Relaxed structures from a DFT study of the aqueous cleavage of the Ge-O bond of Ge(OH)3-OGe(OH)3 (a cluster model of GeO2) by H2O2 (keeping its O-O bond); 3 further explicit waters

They can include metastable forms and fragments. Learned potentials proposed many of the starting structures.

The reactants' complex (2 Ge, 14 H and 12 O atoms, singlet), relaxed in B3LYP-D4 in a continuum of water:
28
pbc="F F F"
O -1.759 2.527 0.531
Ge -0.628 1.778 -0.59
O -0.014 3.144 -1.536
O -1.464 0.559 -1.579
O 0.743 1.009 0.24
Ge 0.945 -0.505 1.143
O 2.633 -0.985 0.991
O 0.503 -0.245 2.851
O -0.093 -1.82 0.572
O 0.331 -2.472 -2.014
O 0.455 -1.149 -2.568
O -2.145 0.735 2.563
O 2.999 -0.605 -1.728
O -2.64 -1.054 0.468
H -1.947 1.937 1.305
H 0.537 2.863 -2.285
H -0.808 -0.082 -1.958
H 2.908 -0.893 0.045
H 1.057 0.424 3.288
H -1.07 -1.584 0.581
H 0.156 -2.285 -1.051
H 1.382 -0.89 -2.319
H -1.262 0.424 2.86
H -2.653 0.927 3.365
H 3.271 0.312 -1.896
H 3.659 -1.151 -2.187
H -2.46 -0.495 -0.317
H -2.637 -0.426 1.224

The products' complex (2 Ge, 14 H and 12 O atoms, singlet), relaxed in B3LYP-D4 in a continuum of water:
28
pbc="F F F"
O -1.499 1.13 2.361
Ge -1.591 0.739 0.64
O -3.194 1.225 0.094
O -0.291 1.655 -0.177
O -1.316 -1.016 0.458
Ge 2.09 -0.661 1.855
O 2.808 -0.442 0.24
O 0.855 -1.898 1.798
O 3.24 -1.248 3.064
O 1.733 2.028 1.574
O 1.365 0.919 2.429
O -1.105 -1.376 -2.214
O -3.308 0.301 -2.458
O 1.136 0.117 -1.891
H -0.561 1.067 2.642
H -3.334 0.917 -0.844
H 0.175 1.133 -0.884
H 3.493 0.248 0.22
H 0.049 -1.607 1.288
H 3.958 -0.616 3.238
H 1.003 2.004 0.893
H -0.229 -0.919 -2.254
H -0.991 -2.232 -2.653
H -1.273 -1.28 -0.5
H -2.557 -0.337 -2.457
H -4.092 -0.231 -2.666
H 1.787 -0.155 -1.201
H 1.65 0.537 -2.598

An intermediate (2 Ge, 14 H and 12 O atoms, singlet), relaxed in B3LYP-D4 in a continuum of water:
28
pbc="F F F"
O 0.117 -2.034 -2.827
Ge -0.007 -0.599 -1.794
O 0.632 0.847 -2.628
O -1.757 -0.508 -1.485
O 0.929 -0.592 -0.312
Ge 0.406 -1.264 1.302
O 1.282 0.164 2.191
O -1.128 -0.68 2.084
O 1.55 -2.463 2.007
O -0.555 -2.722 0.417
O -1.998 -2.576 0.411
O 0.536 2.322 1.17
O -1.862 1.424 0.548
O 1.753 2.775 -1.054
H 1.015 -2.167 -3.174
H 0.23 1.014 -3.497
H -1.949 0.234 -0.863
H 2.246 0.083 2.124
H -1.832 -1.301 1.805
H 1.287 -3.363 1.759
H -2.65 1.923 0.812
H -2.142 -1.948 -0.336
H 0.902 1.423 1.614
H 1.058 2.494 0.305
H -0.411 2.111 0.896
H -1.747 0.7 1.218
H 1.39 2.106 -1.685
H 2.706 2.597 -1.01

An intermediate (2 Ge, 14 H and 12 O atoms, singlet), relaxed in B3LYP-D4 in a continuum of water:
28
pbc="F F F"
O 2.854 -0.2 1.904
Ge 1.825 0.403 0.602
O 1.793 2.156 0.448
O 2.452 -0.444 -0.81
O 0.105 -0.094 0.915
Ge -1.662 0.773 0.476
O -1.469 0.106 -1.19
O -0.845 2.343 0.82
O -2.304 -0.292 1.763
O -3.261 2.811 -0.495
O -3.38 1.537 0.186
O 2.066 -3.18 -0.462
O -0.001 -2.625 1.196
O 0.754 0.128 -2.768
H 2.68 0.235 2.755
H 0.849 2.45 0.555
H 1.884 -0.235 -1.612
H -2.268 0.283 -1.715
H -1.407 3.06 0.472
H -3.25 -0.125 1.908
H -3.314 2.565 -1.437
H 0.016 -1.118 1.042
H 2.31 -2.239 -0.625
H 2.839 -3.57 -0.026
H -0.816 -2.993 0.821
H 0.733 -2.936 0.6
H -0.068 0.173 -2.218
H 0.884 1.028 -3.105
